Relaxed structures from a DFT study of an adlayer of NH on Al-terminated θ-CuAl2(001)

They can include metastable forms and reference structures, such as a clean host or a free molecule. Learned potentials proposed many of the starting structures, and made any amorphous part.

A slab (Al64Cu24H17N17), relaxed in rev-vdW-DF2 with the first 48 atoms held:
122
Lattice="12.0884 0 0 0 12.0884 0 0 0 22.5" pbc="T T F"
Al 3.979 0.957 6
Al 10.023 0.957 6
Al 0.957 2.065 6
Al 7.001 2.065 6
Al 5.088 3.979 6
Al 11.132 3.979 6
Al 2.065 5.088 6
Al 8.11 5.088 6
Al 3.979 7.001 6
Al 10.023 7.001 6
Al 0.957 8.11 6
Al 7.001 8.11 6
Al 5.088 10.023 6
Al 11.132 10.023 6
Al 2.065 11.132 6
Al 8.11 11.132 6
Cu 0 0 7.218
Cu 6.044 0 7.218
Cu 3.022 3.022 7.218
Cu 9.066 3.022 7.218
Cu 0 6.044 7.218
Cu 6.044 6.044 7.218
Cu 3.022 9.066 7.218
Cu 9.066 9.066 7.218
Al 2.065 0.957 8.435
Al 8.11 0.957 8.435
Al 5.088 2.065 8.435
Al 11.132 2.065 8.435
Al 0.957 3.979 8.435
Al 7.001 3.979 8.435
Al 3.979 5.088 8.435
Al 10.023 5.088 8.435
Al 2.065 7.001 8.435
Al 8.11 7.001 8.435
Al 5.088 8.11 8.435
Al 11.132 8.11 8.435
Al 0.957 10.023 8.435
Al 7.001 10.023 8.435
Al 3.979 11.132 8.435
Al 10.023 11.132 8.435
Cu 0 0 9.653
Cu 6.044 0 9.653
Cu 3.022 3.022 9.653
Cu 9.066 3.022 9.653
Cu 0 6.044 9.653
Cu 6.044 6.044 9.653
Cu 3.022 9.066 9.653
Cu 9.066 9.066 9.653
Al 11.206 3.873 10.736
Al 8.159 5.169 10.741
Al 2.059 11.228 10.738
Al 5.138 3.905 10.782
Al 2.153 5.128 10.776
Al 7.002 8.073 10.834
Al 8.085 11.073 10.847
Al 9.985 0.998 10.92
Al 7.064 1.935 10.9
Al 4.03 7.129 10.905
Al 10.181 7.133 10.873
Al 0.986 8.072 10.858
Al 5.063 10.009 10.88
Al 1.064 1.964 11.023
Al 11.104 10.063 10.999
Al 4.053 1.017 11.083
Cu 3.034 3.136 11.968
Cu 0.064 5.873 12.033
Cu 5.923 6.046 12.049
Cu 8.979 9.008 11.962
Cu 2.986 9.114 12.039
Cu 11.944 0.094 12.134
Cu 8.887 3.106 12.096
Cu 5.933 11.932 12.185
Al 6.769 3.883 13.037
Al 9.982 5.519 13.008
Al 3.885 5.531 13.288
Al 7.731 7.189 13.513
Al 1.594 7.41 13.548
Al 10.868 2.343 13.577
N 2.473 10.232 13.576
Al 0.657 10.34 13.554
Al 7.771 1.337 13.689
Al 1.66 3.97 13.785
Al 7.87 10.041 13.807
Al 3.926 11.419 13.771
Al 4.232 2.457 13.945
N 9.881 3.9 13.853
N 6.816 5.557 13.899
N 0.869 5.683 13.91
Al 10.378 8.518 13.851
N 7.048 11.72 13.908
Al 4.814 8.661 13.984
Al 1.3 0.928 14.076
Al 10.543 11.671 14.244
N 6.199 2.517 14.296
N 9.488 6.882 14.286
N 3.478 7.204 14.291
N 0.184 8.592 14.257
N 6.745 8.541 14.406
N 9.578 1.181 14.55
N 0.495 2.616 14.486
H 2.657 9.775 14.49
N 3.197 0.944 14.59
N 3.475 4.145 14.625
H 0.129 5.735 14.624
H 9.238 3.853 14.653
H 6.21 5.649 14.729
H 6.355 11.74 14.667
N 9.592 10.074 14.778
N 4.571 10.204 15.019
N 0.234 11.639 14.991
H 9.456 6.49 15.239
H 6.314 2.887 15.255
H 3.381 6.969 15.299
H 0.254 8.69 15.285
H 6.76 8.463 15.437
H 0.298 2.776 15.487
H 3.262 0.758 15.605
H 9.525 1.384 15.563
H 3.552 4.431 15.62
H 5.381 10.357 15.624
H 9.562 10.062 15.814
H 0.417 11.388 15.977

A slab (Al64Cu24H17N17), relaxed in rev-vdW-DF2 with the first 48 atoms held:
122
Lattice="12.0884 0 0 0 12.0884 0 0 0 22.5" pbc="T T F"
Al 3.979 0.957 6
Al 10.023 0.957 6
Al 0.957 2.065 6
Al 7.001 2.065 6
Al 5.088 3.979 6
Al 11.132 3.979 6
Al 2.065 5.088 6
Al 8.11 5.088 6
Al 3.979 7.001 6
Al 10.023 7.001 6
Al 0.957 8.11 6
Al 7.001 8.11 6
Al 5.088 10.023 6
Al 11.132 10.023 6
Al 2.065 11.132 6
Al 8.11 11.132 6
Cu 0 0 7.218
Cu 6.044 0 7.218
Cu 3.022 3.022 7.218
Cu 9.066 3.022 7.218
Cu 0 6.044 7.218
Cu 6.044 6.044 7.218
Cu 3.022 9.066 7.218
Cu 9.066 9.066 7.218
Al 2.065 0.957 8.435
Al 8.11 0.957 8.435
Al 5.088 2.065 8.435
Al 11.132 2.065 8.435
Al 0.957 3.979 8.435
Al 7.001 3.979 8.435
Al 3.979 5.088 8.435
Al 10.023 5.088 8.435
Al 2.065 7.001 8.435
Al 8.11 7.001 8.435
Al 5.088 8.11 8.435
Al 11.132 8.11 8.435
Al 0.957 10.023 8.435
Al 7.001 10.023 8.435
Al 3.979 11.132 8.435
Al 10.023 11.132 8.435
Cu 0 0 9.653
Cu 6.044 0 9.653
Cu 3.022 3.022 9.653
Cu 9.066 3.022 9.653
Cu 0 6.044 9.653
Cu 6.044 6.044 9.653
Cu 3.022 9.066 9.653
Cu 9.066 9.066 9.653
Al 11.2 3.861 10.701
Al 2.076 11.22 10.736
Al 8.126 11.179 10.721
Al 7.047 1.976 10.835
Al 5.126 3.915 10.769
Al 2.172 5.131 10.77
Al 8.185 5.171 10.766
Al 5.09 9.983 10.821
Al 10.061 0.984 10.909
Al 4.06 7.1 10.924
Al 10.174 7.184 10.943
Al 0.978 7.99 10.86
Al 11.19 10.035 10.869
Al 4.031 1.023 11.017
Al 1.045 1.982 11.021
Al 7.067 8.037 10.971
Cu 3.037 3.111 11.969
Cu 0.043 5.814 12.027
Cu 2.916 8.996 12.002
Cu 12.041 0.002 12.088
Cu 8.907 2.987 12.091
Cu 5.896 5.983 12.095
Cu 8.927 9.254 12.102
Cu 5.977 12.005 12.067
Al 9.999 5.251 12.937
Al 6.731 3.683 13.004
Al 3.882 5.184 13.299
Al 6.731 9.879 13.447
Al 3.864 11.219 13.388
Al 7.768 6.871 13.544
Al 1.639 7.118 13.538
Al 0.63 10.072 13.514
Al 7.822 1.205 13.63
Al 10.914 2.09 13.591
Al 10.612 8.063 13.559
N 2.432 10.041 13.596
Al 4.811 8.06 13.653
Al 1.648 3.716 13.843
N 9.953 3.659 13.838
Al 4.235 2.215 13.913
N 0.841 5.42 13.899
N 6.99 11.669 13.876
N 6.873 5.265 13.953
N 9.722 9.715 13.973
Al 10.506 11.426 13.963
Al 1.286 0.633 14.098
N 9.547 6.638 14.198
N 0.278 8.305 14.237
N 4.935 9.914 14.246
N 6.182 2.325 14.267
N 3.435 6.865 14.297
N 6.734 8.149 14.375
H 2.71 9.53 14.446
N 3.23 0.645 14.473
N 9.586 0.912 14.472
N 0.522 2.334 14.541
H 9.298 3.63 14.63
H 0.096 5.493 14.606
H 6.277 11.878 14.589
N 3.457 3.846 14.688
H 9.027 9.573 14.721
H 6.291 5.352 14.8
N 0.127 11.358 14.909
H 6.296 2.743 15.206
H 9.546 6.329 15.18
H 3.362 6.634 15.302
H 0.245 8.412 15.264
H 5.107 9.967 15.263
H 6.707 8.221 15.404
H 3.36 0.394 15.469
H 9.55 0.988 15.501
H 0.327 2.487 15.543
H 3.564 4.096 15.688
H 0.193 11.073 15.9

A slab (Al64Cu24H17N17), relaxed in rev-vdW-DF2 with the first 48 atoms held:
122
Lattice="12.0884 0 0 0 12.0884 0 0 0 22.5" pbc="T T F"
Al 3.979 0.957 6
Al 10.023 0.957 6
Al 0.957 2.065 6
Al 7.001 2.065 6
Al 5.088 3.979 6
Al 11.132 3.979 6
Al 2.065 5.088 6
Al 8.11 5.088 6
Al 3.979 7.001 6
Al 10.023 7.001 6
Al 0.957 8.11 6
Al 7.001 8.11 6
Al 5.088 10.023 6
Al 11.132 10.023 6
Al 2.065 11.132 6
Al 8.11 11.132 6
Cu 0 0 7.218
Cu 6.044 0 7.218
Cu 3.022 3.022 7.218
Cu 9.066 3.022 7.218
Cu 0 6.044 7.218
Cu 6.044 6.044 7.218
Cu 3.022 9.066 7.218
Cu 9.066 9.066 7.218
Al 2.065 0.957 8.435
Al 8.11 0.957 8.435
Al 5.088 2.065 8.435
Al 11.132 2.065 8.435
Al 0.957 3.979 8.435
Al 7.001 3.979 8.435
Al 3.979 5.088 8.435
Al 10.023 5.088 8.435
Al 2.065 7.001 8.435
Al 8.11 7.001 8.435
Al 5.088 8.11 8.435
Al 11.132 8.11 8.435
Al 0.957 10.023 8.435
Al 7.001 10.023 8.435
Al 3.979 11.132 8.435
Al 10.023 11.132 8.435
Cu 0 0 9.653
Cu 6.044 0 9.653
Cu 3.022 3.022 9.653
Cu 9.066 3.022 9.653
Cu 0 6.044 9.653
Cu 6.044 6.044 9.653
Cu 3.022 9.066 9.653
Cu 9.066 9.066 9.653
Al 11.206 3.875 10.737
Al 8.156 5.167 10.742
Al 2.061 11.235 10.731
Al 5.139 3.902 10.779
Al 2.152 5.127 10.778
Al 7.006 8.069 10.835
Al 8.083 11.062 10.849
Al 9.97 0.996 10.909
Al 7.066 1.923 10.912
Al 4.027 7.132 10.913
Al 10.181 7.125 10.869
Al 0.985 8.076 10.859
Al 5.068 9.997 10.893
Al 1.064 1.965 11.021
Al 11.104 10.069 10.996
Al 4.058 1.017 11.081
Cu 3.034 3.135 11.966
Cu 0.065 5.874 12.034
Cu 5.921 6.041 12.049
Cu 8.992 8.997 11.958
Cu 2.979 9.133 12.036
Cu 11.917 0.117 12.14
Cu 8.877 3.099 12.098
Cu 5.945 11.923 12.18
Al 6.761 3.874 13.037
Al 9.988 5.512 13.007
Al 3.889 5.572 13.309
Al 7.739 7.175 13.518
Al 1.6 7.431 13.547
Al 10.852 2.334 13.581
N 2.434 10.28 13.55
Al 0.617 10.357 13.553
Al 7.718 1.31 13.728
Al 3.919 11.445 13.708
N 9.863 3.89 13.844
Al 1.657 3.982 13.774
Al 7.879 10.036 13.798
Al 4.22 2.472 13.947
N 6.819 5.547 13.899
N 0.88 5.701 13.909
Al 10.376 8.514 13.856
N 7.026 11.69 13.915
Al 4.854 8.709 13.997
Al 1.284 0.939 14.08
N 6.182 2.521 14.304
N 9.496 6.873 14.29
N 3.491 7.253 14.317
N 0.183 8.602 14.262
Al 10.519 11.678 14.255
N 6.762 8.536 14.383
H 2.635 9.769 14.426
N 0.484 2.632 14.482
N 3.184 0.954 14.577
N 9.545 1.181 14.557
H 9.217 3.846 14.643
N 3.47 4.167 14.623
H 0.145 5.758 14.629
H 6.296 11.543 14.642
H 6.219 5.643 14.733
N 9.591 10.069 14.782
N 4.707 10.301 14.978
N 0.211 11.656 15
H 9.464 6.481 15.243
H 6.295 2.893 15.262
H 3.395 7.004 15.322
H 0.248 8.7 15.291
H 6.748 8.547 15.416
H 0.289 2.801 15.482
H 3.271 0.769 15.591
H 9.498 1.385 15.571
H 3.538 4.447 15.621
H 9.544 10.058 15.816
H 4.144 10.288 15.84
H 0.388 11.404 15.986

A slab (Al64Cu24H17N17), relaxed in rev-vdW-DF2 with the first 48 atoms held:
122
Lattice="12.0884 0 0 0 12.0884 0 0 0 22.5" pbc="T T F"
Al 3.979 0.957 6
Al 10.023 0.957 6
Al 0.957 2.065 6
Al 7.001 2.065 6
Al 5.088 3.979 6
Al 11.132 3.979 6
Al 2.065 5.088 6
Al 8.11 5.088 6
Al 3.979 7.001 6
Al 10.023 7.001 6
Al 0.957 8.11 6
Al 7.001 8.11 6
Al 5.088 10.023 6
Al 11.132 10.023 6
Al 2.065 11.132 6
Al 8.11 11.132 6
Cu 0 0 7.218
Cu 6.044 0 7.218
Cu 3.022 3.022 7.218
Cu 9.066 3.022 7.218
Cu 0 6.044 7.218
Cu 6.044 6.044 7.218
Cu 3.022 9.066 7.218
Cu 9.066 9.066 7.218
Al 2.065 0.957 8.435
Al 8.11 0.957 8.435
Al 5.088 2.065 8.435
Al 11.132 2.065 8.435
Al 0.957 3.979 8.435
Al 7.001 3.979 8.435
Al 3.979 5.088 8.435
Al 10.023 5.088 8.435
Al 2.065 7.001 8.435
Al 8.11 7.001 8.435
Al 5.088 8.11 8.435
Al 11.132 8.11 8.435
Al 0.957 10.023 8.435
Al 7.001 10.023 8.435
Al 3.979 11.132 8.435
Al 10.023 11.132 8.435
Cu 0 0 9.653
Cu 6.044 0 9.653
Cu 3.022 3.022 9.653
Cu 9.066 3.022 9.653
Cu 0 6.044 9.653
Cu 6.044 6.044 9.653
Cu 3.022 9.066 9.653
Cu 9.066 9.066 9.653
Al 5.182 3.89 10.724
Al 2.158 5.199 10.703
Al 8.166 5.157 10.733
Al 2.064 11.199 10.748
Al 11.229 3.847 10.76
Al 6.986 8.085 10.834
Al 9.986 0.975 10.924
Al 7.089 1.882 10.915
Al 10.13 7.117 10.861
Al 4.081 7.153 10.906
Al 0.978 8.094 10.852
Al 5.049 10.04 10.894
Al 8.063 11.065 10.87
Al 4.02 1.013 11.038
Al 1.126 1.876 11.021
Al 11.087 10.037 10.986
Cu 3.017 3.219 12.022
Cu 5.96 6.012 12.027
Cu 12.064 5.97 12.001
Cu 8.964 8.992 11.966
Cu 11.93 0.023 12.122
Cu 8.908 3.07 12.068
Cu 3.009 9.069 12.052
Cu 5.824 11.988 12.249
Al 6.804 3.829 13.019
Al 9.951 5.447 13.012
Al 0.956 3.91 13.058
Al 3.855 5.544 13.14
Al 7.725 7.129 13.512
Al 1.589 7.356 13.534
Al 0.659 10.283 13.548
Al 10.727 2.224 13.571
N 2.468 10.134 13.613
Al 7.801 1.212 13.665
Al 4.493 2.09 13.691
Al 10.379 8.444 13.842
Al 7.86 9.956 13.832
Al 3.909 11.305 13.848
N 9.811 3.832 13.879
N 6.807 5.498 13.874
N 0.882 5.617 13.867
N 7.03 11.621 13.913
Al 1.277 0.906 14.027
N 3.743 3.845 13.954
Al 4.798 8.562 14.019
N 6.344 2.405 14.265
N 0.392 2.573 14.322
N 9.476 6.819 14.282
N 3.459 7.09 14.295
N 0.18 8.532 14.258
Al 10.54 11.577 14.255
N 6.734 8.457 14.424
N 3.19 0.892 14.53
H 2.625 9.661 14.523
N 9.543 1.063 14.573
H 0.202 5.652 14.642
H 3.037 3.81 14.706
H 9.155 3.813 14.672
H 6.159 5.577 14.671
H 6.383 11.663 14.712
N 9.592 9.984 14.795
N 0.241 11.601 14.974
N 4.556 10.09 15.08
H 6.351 2.773 15.23
H 9.44 6.434 15.238
H 0.303 2.95 15.277
H 3.364 6.791 15.285
H 0.249 8.64 15.285
H 6.758 8.365 15.454
H 3.24 0.85 15.563
H 9.472 1.276 15.581
H 5.377 10.239 15.671
H 9.573 9.957 15.831
H 0.446 11.365 15.959

A slab (Al64Cu24H18N18), relaxed in rev-vdW-DF2 with the first 48 atoms held:
124
Lattice="12.0884 0 0 0 12.0884 0 0 0 22.5" pbc="T T F"
Al 3.979 0.957 6
Al 10.023 0.957 6
Al 0.957 2.065 6
Al 7.001 2.065 6
Al 5.088 3.979 6
Al 11.132 3.979 6
Al 2.065 5.088 6
Al 8.11 5.088 6
Al 3.979 7.001 6
Al 10.023 7.001 6
Al 0.957 8.11 6
Al 7.001 8.11 6
Al 5.088 10.023 6
Al 11.132 10.023 6
Al 2.065 11.132 6
Al 8.11 11.132 6
Cu 0 0 7.218
Cu 6.044 0 7.218
Cu 3.022 3.022 7.218
Cu 9.066 3.022 7.218
Cu 0 6.044 7.218
Cu 6.044 6.044 7.218
Cu 3.022 9.066 7.218
Cu 9.066 9.066 7.218
Al 2.065 0.957 8.435
Al 8.11 0.957 8.435
Al 5.088 2.065 8.435
Al 11.132 2.065 8.435
Al 0.957 3.979 8.435
Al 7.001 3.979 8.435
Al 3.979 5.088 8.435
Al 10.023 5.088 8.435
Al 2.065 7.001 8.435
Al 8.11 7.001 8.435
Al 5.088 8.11 8.435
Al 11.132 8.11 8.435
Al 0.957 10.023 8.435
Al 7.001 10.023 8.435
Al 3.979 11.132 8.435
Al 10.023 11.132 8.435
Cu 0 0 9.653
Cu 6.044 0 9.653
Cu 3.022 3.022 9.653
Cu 9.066 3.022 9.653
Cu 0 6.044 9.653
Cu 6.044 6.044 9.653
Cu 3.022 9.066 9.653
Cu 9.066 9.066 9.653
Al 6.936 2.12 10.742
Al 2.104 5.153 10.73
Al 3.957 0.959 10.771
Al 0.93 2.091 10.849
Al 9.934 6.993 10.838
Al 0.904 8.114 10.763
Al 6.974 8.183 10.757
Al 11.135 10.047 10.798
Al 8.215 11.232 10.761
Al 10.228 1.048 10.943
Al 11.078 4.022 10.88
Al 5.012 4.061 10.883
Al 8.097 5.023 10.86
Al 4.076 7.07 10.855
Al 2.12 11.095 10.853
Al 5.021 10.107 10.991
Cu 6.141 0.051 12.031
Cu 2.897 3.022 12.041
Cu 9.111 2.995 12.026
Cu 6.141 5.951 12.047
Cu 12.075 5.997 12.028
Cu 3.076 9.022 12.063
Cu 8.995 9.183 12.095
Cu 0.237 12.086 12.058
Al 4.99 1.979 13.078
Al 11.036 8.076 13.112
Al 2.152 6.669 13.212
Al 8.396 0.726 13.29
Al 10.539 10.943 13.258
Al 7.233 4.007 13.493
Al 4.247 4.694 13.532
Al 4.824 7.836 13.519
Al 1.052 10.046 13.49
Al 6.825 9.962 13.524
Al 10.098 4.973 13.607
N 1.961 8.434 13.695
Al 3.955 10.894 13.683
Al 2.038 0.687 13.754
Al 11.275 1.608 13.779
N 8.241 2.477 13.779
N 6.439 6.937 13.762
N 0.809 5.578 13.877
N 6.994 11.768 13.882
N 2.775 3.622 13.983
Al 8.299 7.068 14.012
N 4.025 0.741 14.137
Al 0.92 3.716 14.09
N 8.277 8.954 14.105
N 5.556 3.481 14.182
N 3.767 6.383 14.213
N 11.438 9.598 14.217
N 9.978 0.3 14.332
N 10.266 6.828 14.269
N 11.056 3.502 14.36
N 5.127 9.547 14.388
H 8.931 2.687 14.508
N 8.333 5.163 14.473
H 0.185 6.058 14.531
H 6.198 6.258 14.498
H 3.103 2.838 14.556
H 2.494 8.592 14.564
N 2.201 11.041 14.557
H 6.433 0.062 14.651
N 0.874 1.778 14.714
H 8.97 9.42 14.699
H 4.073 0.804 15.17
H 5.587 3.231 15.181
H 3.482 6.338 15.202
H 11.439 9.433 15.23
H 9.713 0.136 15.313
H 10.405 6.906 15.291
H 10.976 3.428 15.392
H 5.31 9.485 15.403
H 8.461 4.944 15.472
H 2.186 10.981 15.582
H 0.851 1.698 15.74

A slab (Al64Cu24H18N18), relaxed in rev-vdW-DF2 with the first 48 atoms held:
124
Lattice="12.0884 0 0 0 12.0884 0 0 0 22.5" pbc="T T F"
Al 3.979 0.957 6
Al 10.023 0.957 6
Al 0.957 2.065 6
Al 7.001 2.065 6
Al 5.088 3.979 6
Al 11.132 3.979 6
Al 2.065 5.088 6
Al 8.11 5.088 6
Al 3.979 7.001 6
Al 10.023 7.001 6
Al 0.957 8.11 6
Al 7.001 8.11 6
Al 5.088 10.023 6
Al 11.132 10.023 6
Al 2.065 11.132 6
Al 8.11 11.132 6
Cu 0 0 7.218
Cu 6.044 0 7.218
Cu 3.022 3.022 7.218
Cu 9.066 3.022 7.218
Cu 0 6.044 7.218
Cu 6.044 6.044 7.218
Cu 3.022 9.066 7.218
Cu 9.066 9.066 7.218
Al 2.065 0.957 8.435
Al 8.11 0.957 8.435
Al 5.088 2.065 8.435
Al 11.132 2.065 8.435
Al 0.957 3.979 8.435
Al 7.001 3.979 8.435
Al 3.979 5.088 8.435
Al 10.023 5.088 8.435
Al 2.065 7.001 8.435
Al 8.11 7.001 8.435
Al 5.088 8.11 8.435
Al 11.132 8.11 8.435
Al 0.957 10.023 8.435
Al 7.001 10.023 8.435
Al 3.979 11.132 8.435
Al 10.023 11.132 8.435
Cu 0 0 9.653
Cu 6.044 0 9.653
Cu 3.022 3.022 9.653
Cu 9.066 3.022 9.653
Cu 0 6.044 9.653
Cu 6.044 6.044 9.653
Cu 3.022 9.066 9.653
Cu 9.066 9.066 9.653
Al 10.055 1.006 10.82
Al 5.117 3.949 10.781
Al 11.15 3.893 10.823
Al 2.058 5.157 10.794
Al 8.241 5.159 10.774
Al 4.01 7.05 10.82
Al 5.106 9.938 10.824
Al 11.161 9.992 10.781
Al 2.196 11.204 10.774
Al 8.102 11.201 10.794
Al 1.043 2.023 10.883
Al 7.037 1.956 10.858
Al 0.994 7.999 10.858
Al 7.087 8.068 10.883
Al 4.069 1.113 10.99
Al 10.113 7.157 10.989
Cu 5.95 6.037 12.004
Cu 11.994 12.08 12.004
Cu 9.028 3.059 12.132
Cu 2.965 3.262 12.079
Cu 12.05 5.841 12.057
Cu 2.984 9.103 12.132
Cu 9.01 9.306 12.079
Cu 6.006 11.886 12.057
Al 6.959 3.956 13.049
Al 0.915 10 13.048
Al 9.955 5.168 13.32
Al 3.912 11.213 13.321
Al 1.675 1.188 13.456
Al 7.72 7.233 13.456
Al 7.332 1.051 13.582
Al 1.288 7.095 13.581
Al 4.501 2.297 13.675
Al 10.546 8.341 13.673
N 9.192 1.628 13.799
N 6.761 5.634 13.818
N 3.147 7.672 13.799
N 0.717 11.677 13.818
N 3.581 3.906 14.121
Al 0.408 4.404 14.066
N 9.626 9.951 14.121
Al 6.453 10.448 14.066
N 3.417 0.807 14.231
N 6.304 2.541 14.213
N 9.461 6.851 14.231
N 0.259 8.585 14.213
N 0.698 2.511 14.424
N 6.744 8.556 14.425
H 8.791 2.174 14.603
H 2.762 3.542 14.632
H 6.074 5.762 14.579
H 2.747 8.218 14.603
H 8.806 9.586 14.631
H 0.03 11.805 14.58
Al 10.875 2.149 14.669
Al 3.419 5.722 14.692
Al 4.83 8.194 14.669
Al 9.464 11.766 14.694
N 10.68 4.1 14.781
N 4.636 10.144 14.782
N 1.498 5.691 14.961
N 7.543 11.736 14.962
H 3.307 0.623 15.243
H 6.357 2.828 15.202
H 9.352 6.668 15.242
H 0.312 8.873 15.201
H 0.984 2.46 15.421
H 7.03 8.504 15.422
N 10.627 0.651 15.732
H 10.448 4.488 15.704
N 4.58 6.695 15.731
H 4.404 10.531 15.705
H 1.23 5.96 15.916
H 7.273 12.005 15.917
H 11.202 0.319 16.508
H 5.155 6.363 16.507

A slab (Al64Cu24H18N18), relaxed in rev-vdW-DF2 with the first 48 atoms held:
124
Lattice="12.0884 0 0 0 12.0884 0 0 0 22.5" pbc="T T F"
Al 3.979 0.957 6
Al 10.023 0.957 6
Al 0.957 2.065 6
Al 7.001 2.065 6
Al 5.088 3.979 6
Al 11.132 3.979 6
Al 2.065 5.088 6
Al 8.11 5.088 6
Al 3.979 7.001 6
Al 10.023 7.001 6
Al 0.957 8.11 6
Al 7.001 8.11 6
Al 5.088 10.023 6
Al 11.132 10.023 6
Al 2.065 11.132 6
Al 8.11 11.132 6
Cu 0 0 7.218
Cu 6.044 0 7.218
Cu 3.022 3.022 7.218
Cu 9.066 3.022 7.218
Cu 0 6.044 7.218
Cu 6.044 6.044 7.218
Cu 3.022 9.066 7.218
Cu 9.066 9.066 7.218
Al 2.065 0.957 8.435
Al 8.11 0.957 8.435
Al 5.088 2.065 8.435
Al 11.132 2.065 8.435
Al 0.957 3.979 8.435
Al 7.001 3.979 8.435
Al 3.979 5.088 8.435
Al 10.023 5.088 8.435
Al 2.065 7.001 8.435
Al 8.11 7.001 8.435
Al 5.088 8.11 8.435
Al 11.132 8.11 8.435
Al 0.957 10.023 8.435
Al 7.001 10.023 8.435
Al 3.979 11.132 8.435
Al 10.023 11.132 8.435
Cu 0 0 9.653
Cu 6.044 0 9.653
Cu 3.022 3.022 9.653
Cu 9.066 3.022 9.653
Cu 0 6.044 9.653
Cu 6.044 6.044 9.653
Cu 3.022 9.066 9.653
Cu 9.066 9.066 9.653
Al 8.212 5.158 10.682
Al 0.921 8.091 10.741
Al 6.931 8.208 10.747
Al 8.202 11.201 10.695
Al 3.991 0.955 10.791
Al 7.006 2.027 10.849
Al 5.053 3.959 10.823
Al 10.169 7.107 10.836
Al 2.008 11.136 10.85
Al 0.87 2.087 10.868
Al 11.067 4.002 10.907
Al 2.09 5.077 10.853
Al 4.051 7.024 10.897
Al 11.118 10.026 10.874
Al 4.92 10.053 10.912
Al 10.072 1.093 11.002
Cu 9.077 9.044 12.031
Cu 5.973 12.037 11.962
Cu 12.008 12.013 12.005
Cu 2.904 2.919 12.069
Cu 8.899 3.061 12.117
Cu 6.21 5.612 12.145
Cu 0.029 5.882 12.108
Cu 2.836 8.953 12.071
Al 8.455 6.837 12.923
Al 2.153 0.849 13.174
Al 5.168 7.737 13.326
Al 7.008 9.935 13.302
Al 1.087 3.891 13.398
Al 2.264 6.489 13.376
Al 8.074 1.134 13.516
Al 5.08 1.669 13.466
Al 11.127 7.998 13.507
Al 4.074 10.62 13.546
Al 10.384 4.724 13.607
Al 10.072 10.846 13.641
N 6.956 11.737 13.638
N 4.02 3.177 13.732
N 6.793 6.838 13.713
Al 11.389 1.378 13.887
N 0.582 7.047 13.866
N 2.43 9.788 13.933
Al 0.812 10.712 13.88
N 8.748 3.928 14.031
N 8.687 9.597 13.981
N 3.832 0.331 14.133
Al 6.861 4.02 14.161
N 9.906 6.577 14.171
N 5.414 9.424 14.19
N 11.59 3.276 14.323
N 3.892 6.777 14.285
N 9.729 0.53 14.417
N 6.684 2.147 14.41
N 11.412 9.708 14.443
H 3.366 2.819 14.454
H 6.385 11.855 14.486
N 0.877 0.46 14.639
Al 4.119 4.86 14.596
H 6.637 6.378 14.638
H 8.883 8.846 14.649
H 2.438 9.005 14.596
H 9.003 3.204 14.721
N 2.162 4.809 14.651
H 0.308 6.472 14.675
H 3.61 0.357 15.143
H 9.536 6.572 15.136
H 5.548 9.298 15.204
H 11.79 3.333 15.336
H 3.781 7.1 15.26
H 9.543 0.429 15.43
H 6.547 1.985 15.419
N 5.761 4.805 15.463
H 1.688 5.207 15.473
H 11.348 9.556 15.461
H 1.19 0.632 15.611
H 5.857 4.372 16.388
